Relaxed structures from a DFT study of SiCl3N(CH3)2 adsorbed on Co/Si-terminated CoSi(100)

They can include metastable forms and reference structures, such as a clean host or a free molecule. Learned potentials proposed many of the starting structures, and made any amorphous part.

A slab (C2Cl3Co48H6NSi49), relaxed in rev-vdW-DF2 with the first 48 atoms held:
109
Lattice="12.4992 0 0 -3.1248 9.3744 0 0 0 25" pbc="T T F"
Co 0 2.219 6
Co 6.25 2.219 6
Co 3.125 5.344 6
Co 9.374 5.344 6
Co 0 8.469 6
Co 6.25 8.469 6
Si 0.983 0 6.055
Si 7.232 0 6.055
Si 4.107 3.125 6.055
Si 10.357 3.125 6.055
Si 0.983 6.25 6.055
Si 7.232 6.25 6.055
Si 4.687 0.58 6.874
Si 10.937 0.58 6.874
Co 2.468 1.562 6.929
Co 8.718 1.562 6.929
Si 1.562 3.704 6.874
Si 7.812 3.704 6.874
Co -0.657 4.687 6.929
Co 5.593 4.687 6.929
Si -1.562 6.829 6.874
Si 4.687 6.829 6.874
Co 2.468 7.812 6.929
Co 8.718 7.812 6.929
Co 4.687 2.468 8.21
Co 10.937 2.468 8.21
Co 1.562 5.593 8.21
Co 7.812 5.593 8.21
Co -1.562 8.718 8.21
Co 4.687 8.718 8.21
Si 0.58 1.562 8.264
Si 6.829 1.562 8.264
Si 3.704 4.687 8.264
Si 9.954 4.687 8.264
Si 0.58 7.812 8.264
Si 6.829 7.812 8.264
Co 5.344 0 9.139
Co 11.594 0 9.139
Si 3.125 0.983 9.084
Si 9.374 0.983 9.084
Co 2.219 3.125 9.139
Co 8.469 3.125 9.139
Si 0 4.107 9.084
Si 6.25 4.107 9.084
Co -0.906 6.25 9.139
Co 5.344 6.25 9.139
Si 3.125 7.232 9.084
Si 9.374 7.232 9.084
Co 0.016 2.23 10.428
Co 6.263 2.214 10.427
Co 3.141 5.34 10.422
Co 9.393 5.343 10.428
Co 0.01 8.457 10.429
Co 6.262 8.467 10.425
Si 7.233 -0.001 10.494
Si 4.111 3.121 10.492
Si 10.36 3.132 10.495
Si 0.986 6.25 10.485
Si 7.234 6.247 10.486
Si -2.142 9.372 10.486
Si 4.691 0.563 11.302
Si 10.942 0.574 11.303
Co 2.482 1.531 11.307
Co 8.734 1.539 11.316
Si 1.583 3.696 11.294
Si 7.82 3.691 11.305
Co -0.649 4.696 11.347
Co 5.613 4.661 11.31
Si -1.543 6.813 11.339
Si 4.697 6.82 11.301
Co 2.486 7.782 11.308
Co 8.73 7.79 11.299
Co 4.734 2.482 12.608
Co 10.98 2.488 12.605
Co 1.617 5.609 12.597
Co 7.862 5.615 12.6
Co -1.528 8.726 12.603
Co 4.733 8.74 12.611
Si 6.854 1.537 12.849
Si 3.742 4.669 12.845
Si 9.985 4.667 12.841
Si 0.583 7.756 12.82
Si 6.858 7.801 12.842
Si 0.614 1.54 12.851
Co 2.226 3.071 13.395
Co 8.459 3.074 13.417
Si 0.116 4.04 13.442
Co 5.344 6.199 13.406
Si 9.434 7.202 13.438
Co 2.195 9.307 13.406
Co 8.461 9.327 13.412
Si 3.218 0.94 13.463
Si 9.472 0.949 13.482
Si 6.345 4.073 13.474
Si 3.231 7.191 13.46
Co -0.913 6.137 13.628
H 1.236 7.23 15.644
H -0.802 8.504 15.587
H 1.227 5.462 15.844
N -0.702 6.4 15.823
H -2.335 7.767 16.101
C 0.756 6.395 16.174
C -1.245 7.735 16.235
Cl 8.979 5.056 16.328
Cl -0.669 3.303 16.491
Si -1.534 5.13 16.754
H 0.898 6.534 17.259
H -0.994 7.949 17.286
Cl -1.361 5.565 18.761

A slab (C2Cl3Co48H6NSi49), relaxed in rev-vdW-DF2 with the first 48 atoms held:
109
Lattice="12.4992 0 0 -3.1248 9.3744 0 0 0 25" pbc="T T F"
Co 0 2.219 6
Co 6.25 2.219 6
Co 3.125 5.344 6
Co 9.374 5.344 6
Co 0 8.469 6
Co 6.25 8.469 6
Si 0.983 0 6.055
Si 7.232 0 6.055
Si 4.107 3.125 6.055
Si 10.357 3.125 6.055
Si 0.983 6.25 6.055
Si 7.232 6.25 6.055
Si 4.687 0.58 6.874
Si 10.937 0.58 6.874
Co 2.468 1.562 6.929
Co 8.718 1.562 6.929
Si 1.562 3.704 6.874
Si 7.812 3.704 6.874
Co -0.657 4.687 6.929
Co 5.593 4.687 6.929
Si -1.562 6.829 6.874
Si 4.687 6.829 6.874
Co 2.468 7.812 6.929
Co 8.718 7.812 6.929
Co 4.687 2.468 8.21
Co 10.937 2.468 8.21
Co 1.562 5.593 8.21
Co 7.812 5.593 8.21
Co -1.562 8.718 8.21
Co 4.687 8.718 8.21
Si 0.58 1.562 8.264
Si 6.829 1.562 8.264
Si 3.704 4.687 8.264
Si 9.954 4.687 8.264
Si 0.58 7.812 8.264
Si 6.829 7.812 8.264
Co 5.344 0 9.139
Co 11.594 0 9.139
Si 3.125 0.983 9.084
Si 9.374 0.983 9.084
Co 2.219 3.125 9.139
Co 8.469 3.125 9.139
Si 0 4.107 9.084
Si 6.25 4.107 9.084
Co -0.906 6.25 9.139
Co 5.344 6.25 9.139
Si 3.125 7.232 9.084
Si 9.374 7.232 9.084
Co 0.012 2.216 10.427
Co 6.264 2.225 10.428
Co 3.14 5.34 10.428
Co 9.391 5.339 10.423
Co 0.01 8.467 10.426
Co 6.261 8.461 10.426
Si 0.982 0 10.495
Si 4.11 3.127 10.494
Si 10.36 3.121 10.495
Si 0.983 6.246 10.487
Si 7.238 6.248 10.486
Si 4.108 9.372 10.488
Si 4.689 0.575 11.301
Si 10.943 0.566 11.304
Co 2.482 1.541 11.316
Co 8.734 1.53 11.31
Si 1.568 3.693 11.308
Si 7.833 3.692 11.298
Co -0.637 4.661 11.314
Co 5.608 4.679 11.335
Si -1.557 6.819 11.305
Si 4.703 6.816 11.32
Co 2.479 7.789 11.298
Co 8.738 7.783 11.309
Co 4.733 2.488 12.611
Co 10.982 2.482 12.612
Co 1.609 5.619 12.606
Co 7.868 5.608 12.599
Co -1.521 8.739 12.613
Co 4.721 8.728 12.605
Si 6.865 1.534 12.845
Si 3.727 4.664 12.823
Si 9.99 4.668 12.849
Si 0.603 7.801 12.825
Si 6.846 7.778 12.813
Si 0.605 1.54 12.85
Co 2.207 3.078 13.426
Co 8.474 3.065 13.402
Si 6.369 4.035 13.449
Co -0.91 6.2 13.41
Si 3.193 7.19 13.446
Co 2.208 9.325 13.405
Co 8.451 9.312 13.409
Si 3.217 0.95 13.479
Si 9.465 0.932 13.476
Si 0.094 4.075 13.48
Co 5.347 6.159 13.496
Si 9.47 7.193 13.479
H 2.463 9.143 15.74
H 0.741 7.444 15.799
Cl 5.706 6.421 15.853
H 1.117 5.787 16.325
H 4.104 8.782 16.337
N 2.745 7.146 16.356
Cl 3.34 4.113 16.487
C 1.317 6.847 16.525
C 3.038 8.576 16.506
Si 3.929 6.028 16.867
H 0.971 7.101 17.543
H 2.743 8.95 17.503
Cl 4.417 6.195 18.856

A slab (C2Cl3Co48H6NSi49), relaxed in rev-vdW-DF2 with the first 48 atoms held:
109
Lattice="12.4992 0 0 -3.1248 9.3744 0 0 0 25" pbc="T T F"
Co 0 2.219 6
Co 6.25 2.219 6
Co 3.125 5.344 6
Co 9.374 5.344 6
Co 0 8.469 6
Co 6.25 8.469 6
Si 0.983 0 6.055
Si 7.232 0 6.055
Si 4.107 3.125 6.055
Si 10.357 3.125 6.055
Si 0.983 6.25 6.055
Si 7.232 6.25 6.055
Si 4.687 0.58 6.874
Si 10.937 0.58 6.874
Co 2.468 1.562 6.929
Co 8.718 1.562 6.929
Si 1.562 3.704 6.874
Si 7.812 3.704 6.874
Co -0.657 4.687 6.929
Co 5.593 4.687 6.929
Si -1.562 6.829 6.874
Si 4.687 6.829 6.874
Co 2.468 7.812 6.929
Co 8.718 7.812 6.929
Co 4.687 2.468 8.21
Co 10.937 2.468 8.21
Co 1.562 5.593 8.21
Co 7.812 5.593 8.21
Co -1.562 8.718 8.21
Co 4.687 8.718 8.21
Si 0.58 1.562 8.264
Si 6.829 1.562 8.264
Si 3.704 4.687 8.264
Si 9.954 4.687 8.264
Si 0.58 7.812 8.264
Si 6.829 7.812 8.264
Co 5.344 0 9.139
Co 11.594 0 9.139
Si 3.125 0.983 9.084
Si 9.374 0.983 9.084
Co 2.219 3.125 9.139
Co 8.469 3.125 9.139
Si 0 4.107 9.084
Si 6.25 4.107 9.084
Co -0.906 6.25 9.139
Co 5.344 6.25 9.139
Si 3.125 7.232 9.084
Si 9.374 7.232 9.084
Co 0.012 2.218 10.425
Co 6.26 2.208 10.429
Co 9.387 5.339 10.427
Co 3.14 5.354 10.428
Co 0.018 8.468 10.428
Co 6.266 8.465 10.422
Si 7.236 0 10.485
Si 4.108 3.123 10.486
Si 10.358 3.124 10.494
Si 7.236 6.246 10.492
Si 0.986 6.257 10.495
Si -2.141 9.372 10.486
Si 4.706 0.564 11.339
Si 10.947 0.571 11.301
Co 2.479 1.541 11.298
Co 8.735 1.532 11.309
Si 1.567 3.7 11.303
Si 7.816 3.688 11.302
Co -0.64 4.664 11.316
Co 5.607 4.655 11.308
Si -1.555 6.816 11.305
Si 4.708 6.821 11.294
Co 2.476 7.822 11.347
Co 8.737 7.786 11.31
Co 4.721 2.476 12.603
Co 10.982 2.491 12.611
Co 1.606 5.614 12.605
Co 7.859 5.606 12.608
Co -1.514 8.74 12.599
Co 4.741 8.734 12.598
Si 6.832 1.506 12.82
Si 0.608 1.552 12.842
Si 9.979 4.662 12.849
Si 0.61 7.792 12.838
Si 6.866 7.794 12.845
Si 3.738 4.665 12.85
Si 3.182 0.952 13.436
Co 2.211 3.078 13.411
Co 8.445 3.057 13.406
Co -0.916 6.2 13.418
Co 5.351 6.196 13.394
Si 3.24 7.166 13.443
Co 8.469 9.324 13.406
Si 9.48 0.942 13.461
Si 0.097 4.074 13.482
Si 6.342 4.064 13.463
Si 9.469 7.198 13.474
Co 2.209 9.262 13.627
H 7.448 1.041 15.647
H 5.371 2.257 15.583
N 5.534 0.158 15.822
H 4.362 8.646 15.837
H 3.864 1.478 16.11
C 6.991 0.191 16.172
C 4.955 1.478 16.236
Cl -0.373 8.11 16.315
Cl 2.524 6.437 16.5
Si 1.608 8.242 16.752
H 7.131 0.328 17.258
H 5.208 1.7 17.285
Cl 1.757 8.687 18.759

A slab (C2Cl3Co48H6NSi49), relaxed in rev-vdW-DF2 with the first 48 atoms held:
109
Lattice="12.4992 0 0 -3.1248 9.3744 0 0 0 25" pbc="T T F"
Co 0 2.219 6
Co 6.25 2.219 6
Co 3.125 5.344 6
Co 9.374 5.344 6
Co 0 8.469 6
Co 6.25 8.469 6
Si 0.983 0 6.055
Si 7.232 0 6.055
Si 4.107 3.125 6.055
Si 10.357 3.125 6.055
Si 0.983 6.25 6.055
Si 7.232 6.25 6.055
Si 4.687 0.58 6.874
Si 10.937 0.58 6.874
Co 2.468 1.562 6.929
Co 8.718 1.562 6.929
Si 1.562 3.704 6.874
Si 7.812 3.704 6.874
Co -0.657 4.687 6.929
Co 5.593 4.687 6.929
Si -1.562 6.829 6.874
Si 4.687 6.829 6.874
Co 2.468 7.812 6.929
Co 8.718 7.812 6.929
Co 4.687 2.468 8.21
Co 10.937 2.468 8.21
Co 1.562 5.593 8.21
Co 7.812 5.593 8.21
Co -1.562 8.718 8.21
Co 4.687 8.718 8.21
Si 0.58 1.562 8.264
Si 6.829 1.562 8.264
Si 3.704 4.687 8.264
Si 9.954 4.687 8.264
Si 0.58 7.812 8.264
Si 6.829 7.812 8.264
Co 5.344 0 9.139
Co 11.594 0 9.139
Si 3.125 0.983 9.084
Si 9.374 0.983 9.084
Co 2.219 3.125 9.139
Co 8.469 3.125 9.139
Si 0 4.107 9.084
Si 6.25 4.107 9.084
Co -0.906 6.25 9.139
Co 5.344 6.25 9.139
Si 3.125 7.232 9.084
Si 9.374 7.232 9.084
Co 0.012 2.212 10.425
Co 6.261 2.217 10.427
Co 3.137 5.34 10.427
Co 9.387 5.351 10.429
Co 0.016 8.464 10.423
Co 6.265 8.465 10.428
Si 4.108 3.123 10.494
Si 10.357 3.124 10.484
Si 0.985 6.246 10.493
Si 7.234 6.252 10.498
Si -2.137 9.372 10.486
Si 4.108 9.372 10.487
Si 4.694 0.569 11.304
Si 10.951 0.567 11.32
Co 2.49 1.533 11.307
Co 8.728 1.541 11.3
Si 1.569 3.691 11.302
Si 7.815 3.7 11.305
Co -0.641 4.657 11.307
Co 5.609 4.662 11.315
Si -1.544 6.819 11.299
Si 4.694 6.818 11.305
Co 2.487 7.786 11.311
Co 8.73 7.807 11.341
Co 4.73 2.487 12.614
Co 10.97 2.481 12.596
Co 1.606 5.606 12.61
Co 7.856 5.614 12.619
Co -1.507 8.736 12.601
Co 4.733 8.743 12.606
Si 0.596 1.532 12.802
Si 6.854 1.551 12.833
Si 3.729 4.662 12.847
Si 9.989 4.661 12.838
Si 0.614 7.793 12.848
Si 6.853 7.792 12.832
Si 9.439 0.943 13.447
Co 2.2 3.062 13.407
Co 8.461 3.074 13.411
Co -0.903 6.191 13.402
Co 5.33 6.202 13.417
Co 2.216 9.323 13.411
Si 3.221 0.942 13.478
Si 0.09 4.058 13.471
Si 6.343 4.073 13.484
Si 3.215 7.195 13.47
Si 9.492 7.168 13.458
Co 8.468 9.298 13.507
H 5.154 7.727 15.783
Cl 12.007 0.215 15.86
H 6.962 0.393 15.854
N 8.977 0.231 16.426
H 7.683 1.911 16.439
H 6.835 7.723 16.366
Cl 10.253 3.041 16.543
C 5.835 8.142 16.545
C 7.648 0.826 16.602
Si 10.395 1.041 16.907
H 5.487 7.824 17.544
H 7.244 0.62 17.61
Cl 10.898 0.766 18.881

A slab (C2Cl3Co48H6NSi49), relaxed in rev-vdW-DF2 with the first 48 atoms held:
109
Lattice="12.4992 0 0 -3.1248 9.3744 0 0 0 25" pbc="T T F"
Co 0 2.219 6
Co 6.25 2.219 6
Co 3.125 5.344 6
Co 9.374 5.344 6
Co 0 8.469 6
Co 6.25 8.469 6
Si 0.983 0 6.055
Si 7.232 0 6.055
Si 4.107 3.125 6.055
Si 10.357 3.125 6.055
Si 0.983 6.25 6.055
Si 7.232 6.25 6.055
Si 4.687 0.58 6.874
Si 10.937 0.58 6.874
Co 2.468 1.562 6.929
Co 8.718 1.562 6.929
Si 1.562 3.704 6.874
Si 7.812 3.704 6.874
Co -0.657 4.687 6.929
Co 5.593 4.687 6.929
Si -1.562 6.829 6.874
Si 4.687 6.829 6.874
Co 2.468 7.812 6.929
Co 8.718 7.812 6.929
Co 4.687 2.468 8.21
Co 10.937 2.468 8.21
Co 1.562 5.593 8.21
Co 7.812 5.593 8.21
Co -1.562 8.718 8.21
Co 4.687 8.718 8.21
Si 0.58 1.562 8.264
Si 6.829 1.562 8.264
Si 3.704 4.687 8.264
Si 9.954 4.687 8.264
Si 0.58 7.812 8.264
Si 6.829 7.812 8.264
Co 5.344 0 9.139
Co 11.594 0 9.139
Si 3.125 0.983 9.084
Si 9.374 0.983 9.084
Co 2.219 3.125 9.139
Co 8.469 3.125 9.139
Si 0 4.107 9.084
Si 6.25 4.107 9.084
Co -0.906 6.25 9.139
Co 5.344 6.25 9.139
Si 3.125 7.232 9.084
Si 9.374 7.232 9.084
Co 0.027 2.225 10.422
Co 6.262 2.215 10.422
Co 3.138 5.333 10.424
Co 9.391 5.345 10.421
Co 0.01 8.456 10.428
Co 6.264 8.477 10.431
Si 7.234 0.004 10.498
Si 4.111 3.119 10.495
Si 10.366 3.133 10.487
Si 0.982 6.246 10.494
Si 7.234 6.251 10.479
Si -2.139 9.373 10.486
Si 4.696 0.567 11.295
Si 10.953 0.574 11.297
Co 2.487 1.53 11.306
Co 8.729 1.561 11.335
Si 1.576 3.692 11.304
Si 7.827 3.692 11.315
Co 5.612 4.662 11.304
Si -1.555 6.815 11.327
Si 4.694 6.818 11.299
Co 2.484 7.78 11.302
Co 8.729 7.794 11.299
Co -0.659 4.704 11.357
Co 4.748 2.485 12.619
Co 11.004 2.486 12.587
Co 1.598 5.597 12.607
Co 7.861 5.625 12.59
Co -1.54 8.699 12.602
Co 4.729 8.733 12.616
Si 3.73 4.667 12.843
Si 9.982 4.666 12.815
Si 0.578 7.751 12.827
Si 0.619 1.532 12.854
Si 6.865 1.534 12.87
Si 6.858 7.794 12.851
Si 3.217 0.928 13.441
Co 2.222 3.062 13.409
Si 6.346 4.08 13.443
Co 5.342 6.191 13.41
Si 3.221 7.18 13.445
Co 2.192 9.304 13.393
Co 8.463 9.327 13.415
Si 9.481 0.928 13.459
Co 8.497 3.036 13.491
Si 0.102 4.024 13.483
Si 9.409 7.196 13.467
Co -0.932 6.136 13.744
Cl 8.94 3.497 15.599
N -0.361 6.726 15.713
H 1.707 7.157 15.736
Si -1.647 5.428 15.771
H 1.321 5.416 15.822
H -1.657 8.421 15.782
H 0.09 8.788 15.764
C -0.678 8.097 16.149
C 1.009 6.411 16.154
Cl 9.342 6.398 16.852
Cl -0.742 4.003 17.005
H 1.063 6.46 17.255
H -0.671 8.145 17.251
